Relaxed structures: I41md NbP(101) on Fddd Ag2SO4(011)

5 cells of NbP(101) on 2 of Ag2SO4(011), with [15-1] along [21-1]; the film is strained by −2.8% and −2.9% in the plane and +2.3% along its normal. The learned potential PET-MAD placed the film on the substrate, for up to three pairs of terminations. DFT then relaxed up to 6 Å on each side of the interface, with the rest of the substrate held and the rest of the film rigid, and the same atoms of each slab alone.

The interface (40 Ag, 40 Nb, 80 O, 40 P and 20 S atoms), relaxed in r2SCAN+rVV10:
220
Lattice="5.7743 8.098 0 -5.7743 8.098 0 0 0 46.08" pbc="T T F"
O -2.095 4.506 6.897
O -2.264 8.555 6.899
O 3.51 8.555 6.899
O -2.095 12.604 6.897
Ag -0.119 5.317 7.262
Ag -4.235 9.367 7.268
Ag 1.54 9.367 7.268
Ag -0.119 13.415 7.262
O -0.504 1.856 7.839
O -3.852 5.903 7.847
O 1.922 5.903 7.847
O -0.504 9.954 7.839
S -2.994 4.694 8.045
S 2.78 4.694 8.045
S -1.358 8.742 8.042
S 4.416 8.742 8.042
O 1.897 3.509 8.201
O -0.473 7.558 8.192
O 5.301 7.558 8.192
O 1.896 11.607 8.201
O -2.212 4.867 9.311
O -2.134 8.913 9.312
O 3.641 8.913 9.312
O -2.212 12.966 9.311
Ag -0.172 3.493 9.567
Ag -4.18 7.54 9.567
Ag 1.594 7.54 9.567
Ag -0.172 11.591 9.567
Ag -1.409 6.719 10.564
Ag 4.365 6.719 10.564
Ag -2.929 10.768 10.564
Ag 2.846 10.768 10.564
O 0.85 1.332 10.859
O 0.593 5.382 10.859
O 0.85 9.43 10.859
O 0.593 13.48 10.859
O -0.844 2.666 11.935
O -3.487 6.715 11.935
O 2.288 6.715 11.935
O -0.844 10.764 11.935
S 0 1.453 12.073
S 1.444 5.502 12.073
S 0 9.551 12.073
S 1.444 13.6 12.073
O 2.288 4.29 12.211
O -0.844 8.338 12.211
O 4.93 8.338 12.211
O 2.288 12.388 12.211
O 0.844 1.578 13.287
O 0.599 5.627 13.287
O 0.844 9.676 13.287
O 0.599 13.725 13.287
Ag -1.444 4.348 13.507
Ag -2.887 8.397 13.507
Ag 2.887 8.397 13.507
Ag -1.444 12.446 13.507
Ag 1.444 3.473 14.594
Ag 0 7.522 14.594
Ag 1.444 11.571 14.594
Ag 0 15.62 14.594
O -2.043 6.243 14.814
O 3.731 6.243 14.814
O -2.288 10.292 14.814
O 3.487 10.292 14.814
O -0.6 3.531 15.89
O -3.731 7.58 15.89
O 2.043 7.58 15.89
O -0.6 11.629 15.89
S -1.444 2.318 16.028
S -2.887 6.367 16.028
S 2.887 6.367 16.028
S -1.444 10.416 16.028
O -0.6 1.106 16.166
O 2.043 5.155 16.166
O -0.6 9.204 16.166
O 2.043 13.253 16.166
O -2.043 6.492 17.242
O 3.731 6.492 17.242
O -2.288 10.541 17.242
O 3.487 10.541 17.242
Ag 0 5.213 17.462
Ag -4.331 9.262 17.462
Ag 1.444 9.262 17.462
Ag 0 13.311 17.462
Ag -2.887 4.338 18.55
Ag 2.887 4.338 18.55
Ag -1.444 8.387 18.55
Ag 4.331 8.387 18.55
O 0.844 3.059 18.77
O 0.599 7.108 18.77
O 0.844 11.157 18.77
O 0.6 15.206 18.77
O -0.844 4.396 19.846
O -3.487 8.445 19.846
O 2.288 8.445 19.846
O -0.844 12.495 19.846
S 0 3.184 19.984
S -4.331 7.233 19.984
S 1.444 7.233 19.984
S 0 11.282 19.984
O -0.844 1.971 20.122
O -3.487 6.02 20.122
O 2.288 6.02 20.122
O -0.844 10.069 20.122
O 0.847 3.323 21.197
O 0.594 7.319 21.204
O -5.194 7.36 21.191
O 0.873 11.399 21.186
Ag -1.524 6.181 21.367
Ag -2.892 10.171 21.443
Ag 4.317 6.123 21.492
Ag 2.95 10.052 21.549
Ag 0.249 9.195 22.401
Ag 0.077 1.239 22.517
Ag 1.509 13.284 22.488
Ag 1.541 5.356 22.679
O -2.134 8.095 22.718
O -2.376 12.114 22.811
O -2.3 3.846 22.893
O 3.86 8.028 23.035
O -0.633 5.487 23.552
O -0.596 10.767 23.742
S -1.306 4.192 23.932
S -3.011 8.123 23.912
O -3.781 9.385 23.932
S -1.384 12.01 23.917
O -0.493 13.19 23.856
O -0.284 3.142 24.044
O -3.911 6.956 23.951
O 1.624 7.924 23.967
S 3.057 8.04 24.287
O 3.354 9.305 25.029
O 3.446 6.857 25.126
O -2.111 8.088 25.124
O -1.993 4.434 25.222
O -2.076 11.938 25.218
Ag -0.085 6.548 25.623
Ag -0.113 1.515 25.697
Ag -0.187 9.749 25.732
Ag -0.048 14.686 25.656
P 1.478 4.872 26.971
P 1.503 11.384 26.984
P 1.402 8.125 27.099
P -4.012 6.486 27.177
P -4.018 9.75 27.167
Nb -2.207 8.122 27.345
Nb -2.288 4.788 27.358
Nb 3.305 6.544 27.431
Nb 3.293 9.696 27.436
Nb -2.313 11.466 27.36
Nb 0.253 3.247 28.319
Nb -5.511 8.122 28.269
Nb 0.255 12.997 28.317
Nb 0.229 6.469 28.401
Nb 0.237 9.779 28.419
P -2.048 3.242 29.283
P -2.047 6.488 29.283
P 3.738 8.121 29.294
P -2.048 9.761 29.28
P -2.048 13.002 29.285
P 0.604 1.632 30.188
P 0.613 4.857 30.219
P 0.61 8.121 30.237
P 0.615 11.391 30.227
P 0.603 14.612 30.19
Nb -3.363 4.893 30.732
Nb 2.415 6.497 30.736
Nb -3.367 8.123 30.725
Nb 2.416 9.748 30.736
Nb -3.364 11.353 30.731
Nb -0.748 3.253 31.52
Nb -0.744 6.494 31.529
Nb 5.026 8.122 31.518
Nb -0.745 9.751 31.529
Nb -0.749 12.994 31.522
P 2.786 4.885 32.636
P -2.989 6.504 32.636
P 2.786 8.124 32.636
P -2.989 9.743 32.636
P 2.786 11.363 32.636
P -0.328 1.643 33.417
P -0.328 4.883 33.417
P -0.328 8.122 33.417
P -0.328 11.361 33.417
P -0.328 14.6 33.417
Nb 1.458 3.265 34.003
Nb 1.458 6.504 34.003
Nb -4.316 8.124 34.003
Nb 1.458 9.743 34.003
Nb 1.458 12.983 34.003
Nb -1.666 3.263 34.791
Nb -1.666 6.502 34.791
Nb 4.108 8.122 34.791
Nb -1.666 9.741 34.791
Nb -1.666 12.98 34.791
P 1.85 4.885 35.89
P -3.924 6.505 35.89
P 1.85 8.124 35.89
P -3.924 9.744 35.89
P 1.85 11.364 35.89
P -1.269 4.882 36.716
P 4.505 6.502 36.716
P -1.269 8.121 36.716
P 4.505 9.741 36.716
P -1.269 11.36 36.716
Nb 0.553 3.266 37.286
Nb 0.553 6.505 37.286
Nb -5.221 8.125 37.286
Nb 0.553 9.744 37.286
Nb 0.553 12.983 37.286
Nb 3.109 4.881 37.952
Nb -2.665 6.501 37.952
Nb 3.109 8.12 37.952
Nb -2.665 9.74 37.952
Nb 3.109 11.36 37.952
P 1.048 1.647 39.195
P 1.048 4.886 39.195
P 1.048 8.125 39.195
P 1.048 11.364 39.195
P 1.048 14.604 39.195

The strained slab of I41md NbP(101) alone (40 Nb and 40 P atoms), relaxed in r2SCAN+rVV10:
80
Lattice="5.7743 8.098 0 -5.7743 8.098 0 0 0 25.6" pbc="T T F"
P 1.534 4.887 6.694
P -4.241 6.507 6.694
P 1.534 8.126 6.694
P -4.241 9.746 6.694
P 1.534 11.366 6.694
Nb -2.465 4.887 7.256
Nb 3.309 6.507 7.256
Nb -2.465 8.126 7.256
Nb 3.309 9.746 7.256
Nb -2.465 11.365 7.256
Nb 0.197 3.267 8.011
Nb 0.197 6.506 8.011
Nb -5.577 8.126 8.011
Nb 0.197 9.746 8.011
Nb 0.197 12.985 8.011
P -2.056 3.267 9.073
P -2.056 6.507 9.073
P 3.718 8.126 9.073
P -2.056 9.746 9.073
P -2.056 12.985 9.073
P 0.58 1.648 9.895
P 0.58 4.887 9.895
P 0.58 8.126 9.895
P 0.58 11.365 9.895
P 0.58 14.604 9.895
Nb -3.394 4.887 10.461
Nb 2.381 6.507 10.461
Nb -3.394 8.126 10.461
Nb 2.381 9.746 10.461
Nb -3.394 11.366 10.461
Nb -0.755 3.267 11.252
Nb -0.755 6.506 11.252
Nb 5.019 8.126 11.252
Nb -0.755 9.745 11.252
Nb -0.755 12.985 11.252
P 2.774 4.888 12.367
P -3 6.507 12.367
P 2.774 8.127 12.367
P -3 9.746 12.367
P 2.774 11.366 12.367
P -0.339 1.647 13.148
P -0.339 4.886 13.148
P -0.339 8.125 13.148
P -0.339 11.364 13.148
P -0.339 14.603 13.148
Nb 1.447 3.268 13.734
Nb 1.447 6.507 13.734
Nb -4.327 8.127 13.734
Nb 1.447 9.747 13.734
Nb 1.447 12.986 13.734
Nb -1.677 3.266 14.522
Nb -1.677 6.505 14.522
Nb 4.097 8.125 14.522
Nb -1.677 9.744 14.522
Nb -1.677 12.984 14.522
P 1.839 4.888 15.621
P -3.936 6.508 15.621
P 1.839 8.127 15.621
P -3.936 9.747 15.621
P 1.839 11.367 15.621
P -1.281 4.885 16.447
P 4.494 6.505 16.447
P -1.281 8.124 16.447
P 4.494 9.744 16.447
P -1.281 11.364 16.447
Nb 0.542 3.269 17.017
Nb 0.542 6.508 17.017
Nb -5.232 8.128 17.017
Nb 0.542 9.747 17.017
Nb 0.542 12.987 17.017
Nb 3.098 4.884 17.683
Nb -2.677 6.504 17.683
Nb 3.098 8.124 17.683
Nb -2.677 9.743 17.683
Nb 3.098 11.363 17.683
P 1.037 1.65 18.926
P 1.037 4.889 18.926
P 1.037 8.128 18.926
P 1.037 11.368 18.926
P 1.037 14.607 18.926

The interface (40 Ag, 40 Nb, 80 O, 40 P and 20 S atoms), relaxed in r2SCAN+rVV10:
220
Lattice="5.7743 8.098 0 -5.7743 8.098 0 0 0 46.08" pbc="T T F"
O -2.095 4.506 6.969
O -2.264 8.555 6.971
O 3.51 8.555 6.971
O -2.095 12.604 6.969
Ag -0.119 5.317 7.335
Ag -4.235 9.367 7.34
Ag 1.54 9.367 7.34
Ag -0.119 13.415 7.335
O -0.504 1.856 7.912
O -3.852 5.903 7.919
O 1.922 5.903 7.919
O -0.504 9.954 7.912
S -2.994 4.694 8.117
S 2.78 4.694 8.117
S -1.358 8.742 8.114
S 4.416 8.742 8.114
O 1.897 3.509 8.273
O -0.473 7.558 8.265
O 5.301 7.558 8.265
O 1.896 11.607 8.273
O -2.212 4.867 9.383
O -2.134 8.913 9.385
O 3.641 8.913 9.385
O -2.212 12.966 9.383
Ag -0.172 3.493 9.639
Ag -4.18 7.54 9.639
Ag 1.594 7.54 9.639
Ag -0.172 11.591 9.639
Ag -1.409 6.719 10.636
Ag 4.365 6.719 10.636
Ag -2.929 10.768 10.636
Ag 2.846 10.768 10.636
O 0.85 1.332 10.931
O 0.593 5.382 10.931
O 0.85 9.43 10.931
O 0.593 13.48 10.931
O -0.844 2.666 12.007
O -3.487 6.715 12.007
O 2.288 6.715 12.007
O -0.844 10.764 12.007
S 0 1.453 12.145
S 1.444 5.502 12.145
S 0 9.551 12.145
S 1.444 13.6 12.145
O 2.288 4.29 12.283
O -0.844 8.338 12.283
O 4.93 8.338 12.283
O 2.288 12.388 12.283
O 0.844 1.578 13.359
O 0.599 5.627 13.359
O 0.844 9.676 13.359
O 0.599 13.725 13.359
Ag -1.444 4.348 13.579
Ag -2.887 8.397 13.579
Ag 2.887 8.397 13.579
Ag -1.444 12.446 13.579
Ag 1.444 3.473 14.667
Ag 0 7.522 14.667
Ag 1.444 11.571 14.667
Ag 0 15.62 14.667
O -2.043 6.243 14.886
O 3.731 6.243 14.886
O -2.288 10.292 14.886
O 3.487 10.292 14.886
O -0.6 3.531 15.963
O -3.731 7.58 15.963
O 2.043 7.58 15.963
O -0.6 11.629 15.963
S -1.444 2.318 16.101
S -2.887 6.367 16.101
S 2.887 6.367 16.101
S -1.444 10.416 16.101
O -0.6 1.106 16.238
O 2.043 5.155 16.238
O -0.6 9.204 16.238
O 2.043 13.253 16.238
O -2.043 6.492 17.315
O 3.731 6.492 17.315
O -2.288 10.541 17.315
O 3.487 10.541 17.315
Ag 0 5.213 17.535
Ag -4.331 9.262 17.535
Ag 1.444 9.262 17.535
Ag 0 13.311 17.535
Ag -2.887 4.338 18.622
Ag 2.887 4.338 18.622
Ag -1.444 8.387 18.622
Ag 4.331 8.387 18.622
O 0.844 3.059 18.842
O 0.599 7.108 18.842
O 0.844 11.157 18.842
O 0.6 15.206 18.842
O -0.844 4.396 19.918
O -3.487 8.445 19.918
O 2.288 8.445 19.918
O -0.844 12.495 19.918
S 0 3.184 20.056
S -4.331 7.233 20.056
S 1.444 7.233 20.056
S 0 11.282 20.056
O -0.844 1.971 20.194
O -3.487 6.02 20.194
O 2.288 6.02 20.194
O -0.844 10.069 20.194
O 0.849 3.32 21.272
O -5.183 7.361 21.268
O 0.595 7.363 21.276
O 0.854 11.406 21.27
Ag -1.414 6.078 21.489
Ag -2.908 10.1 21.474
Ag -1.427 14.114 21.541
Ag 2.895 10.144 21.558
Ag 1.484 13.302 22.547
Ag -0.169 1.162 22.576
Ag 0.039 9.198 22.611
Ag 1.523 5.216 22.662
O 3.602 7.89 22.744
O -2.172 4.032 22.77
O -2.128 7.913 22.792
O -2.173 11.905 22.809
O -3.832 9.301 23.779
O -0.604 13.333 23.926
S -1.374 4.144 24.032
O -0.507 5.349 23.969
S -2.996 8.073 23.991
O 2.265 9.452 23.987
S -1.329 12.015 24.032
O -0.532 2.918 24.148
O -3.9 6.902 24.134
S 2.901 8.089 24.05
O -0.325 10.93 24.098
O 1.803 7.082 24.162
Ag 1.54 2.934 25.238
O -2.283 4.276 25.192
O 3.84 8.004 25.171
O -2.172 8.259 25.2
O -2.173 12.028 25.241
Ag -0.03 7.561 25.571
Ag 1.793 10.941 25.675
Ag 0.058 14.537 25.659
P 0.604 9.489 27.304
P 0.62 12.622 27.305
P 0.592 2.984 27.389
P 0.599 6.093 27.381
P -5.182 7.947 27.385
P 3.058 4.6 28.147
P -2.724 6.21 28.113
P -2.718 9.454 28.1
P 3.01 11.044 28.055
P 3.054 7.82 28.167
Nb -0.901 1.367 28.639
Nb -0.904 4.573 28.634
Nb -0.875 7.801 28.602
Nb -0.895 11.059 28.624
Nb -0.876 14.318 28.617
Nb 1.758 2.97 29.511
Nb 1.75 6.207 29.508
Nb -4.009 7.827 29.484
Nb 1.734 9.425 29.494
Nb 1.746 12.692 29.473
P -0.525 9.428 30.542
P -0.514 12.691 30.545
P -0.514 2.969 30.559
P -0.523 6.207 30.553
P 5.264 7.824 30.555
P 2.137 4.587 31.417
P -3.646 6.203 31.401
P 2.134 7.824 31.416
P -3.639 9.442 31.41
P 2.126 11.062 31.388
Nb -1.847 4.584 31.948
Nb 3.931 9.445 31.948
Nb -1.836 11.062 31.944
Nb 3.937 6.205 31.956
Nb -1.844 7.822 31.956
Nb 0.787 2.965 32.748
Nb 0.787 6.204 32.748
Nb -4.987 7.824 32.748
Nb 0.787 9.444 32.748
Nb 0.787 12.683 32.748
P -1.454 2.964 33.86
P -1.454 6.204 33.86
P 4.32 7.823 33.86
P -1.454 9.443 33.86
P -1.454 12.682 33.86
P 1.129 4.583 34.656
P 1.129 7.822 34.656
P -4.645 9.442 34.656
P 1.129 11.062 34.656
P 1.129 14.301 34.656
Nb -2.828 4.585 35.178
Nb 2.947 6.204 35.178
Nb -2.828 7.824 35.178
Nb 2.947 9.443 35.178
Nb -2.828 11.063 35.178
Nb -0.172 2.964 36.073
Nb -0.171 6.203 36.073
Nb -0.171 9.442 36.073
Nb -0.171 12.681 36.073
Nb -0.172 15.921 36.073
P -2.472 6.204 37.03
P 3.302 7.824 37.03
P -2.472 9.443 37.03
P 3.302 11.063 37.03
P -2.472 12.682 37.03
P 0.241 1.344 38.067
P 0.241 4.583 38.067
P 0.241 7.822 38.067
P 0.241 11.061 38.067
P 0.241 14.3 38.067
Nb 2.111 2.965 38.435
Nb 2.111 6.204 38.435
Nb -3.663 7.824 38.435
Nb 2.111 9.443 38.435
Nb 2.111 12.683 38.435
Nb -1.297 2.965 39.101
Nb -1.297 6.204 39.101
Nb 4.477 7.824 39.101
Nb -1.297 9.444 39.101
Nb -1.297 12.683 39.101

The strained slab of I41md NbP(101) alone (40 Nb and 40 P atoms), relaxed in r2SCAN+rVV10:
80
Lattice="5.7743 8.098 0 -5.7743 8.098 0 0 0 25.6" pbc="T T F"
P 0.656 2.96 6.934
P 0.656 6.199 6.934
P -5.118 7.818 6.934
P 0.656 9.438 6.934
P 0.656 12.677 6.934
P 3.125 4.579 7.672
P -2.65 6.198 7.672
P 3.125 7.818 7.672
P -2.65 9.437 7.672
P 3.125 11.057 7.672
Nb -0.795 1.339 8.203
Nb -0.795 4.579 8.203
Nb -0.795 7.818 8.203
Nb -0.795 11.057 8.203
Nb -0.795 14.296 8.203
Nb 1.829 2.959 9.053
Nb 1.829 6.198 9.053
Nb -3.945 7.818 9.053
Nb 1.829 9.437 9.053
Nb 1.829 12.677 9.053
P -0.434 2.959 10.133
P -0.434 6.198 10.133
P 5.34 7.818 10.133
P -0.434 9.437 10.133
P -0.434 12.677 10.133
P 2.212 4.579 10.979
P -3.563 6.198 10.979
P 2.212 7.818 10.979
P -3.563 9.437 10.979
P 2.211 11.057 10.979
Nb -1.761 4.579 11.536
Nb 4.013 6.198 11.536
Nb -1.761 7.818 11.536
Nb 4.013 9.437 11.536
Nb -1.761 11.057 11.536
Nb 0.873 2.959 12.329
Nb 0.873 6.198 12.329
Nb -4.901 7.818 12.329
Nb 0.873 9.438 12.329
Nb 0.873 12.677 12.329
P -1.368 2.958 13.441
P -1.368 6.197 13.441
P 4.406 7.817 13.441
P -1.368 9.437 13.441
P -1.368 12.676 13.441
P 1.215 4.577 14.237
P 1.215 7.816 14.237
P -4.56 9.436 14.237
P 1.215 11.056 14.237
P 1.215 14.295 14.237
Nb -2.742 4.579 14.76
Nb 3.032 6.198 14.76
Nb -2.742 7.818 14.76
Nb 3.032 9.437 14.76
Nb -2.742 11.057 14.76
Nb -0.086 2.958 15.654
Nb -0.086 6.197 15.654
Nb -0.086 9.436 15.654
Nb -0.086 12.675 15.654
Nb -0.086 15.915 15.654
P -2.387 6.198 16.611
P 3.388 7.818 16.611
P -2.387 9.437 16.611
P 3.388 11.057 16.611
P -2.387 12.676 16.611
P 0.326 1.338 17.648
P 0.326 4.577 17.648
P 0.326 7.816 17.648
P 0.326 11.055 17.648
P 0.326 14.294 17.648
Nb 2.197 6.198 18.017
Nb -3.578 7.818 18.017
Nb 2.197 9.437 18.017
Nb -3.578 11.057 18.017
Nb 2.197 12.677 18.017
Nb -1.212 2.959 18.682
Nb -1.212 6.198 18.682
Nb 4.562 7.818 18.682
Nb -1.212 9.438 18.682
Nb -1.212 12.677 18.682
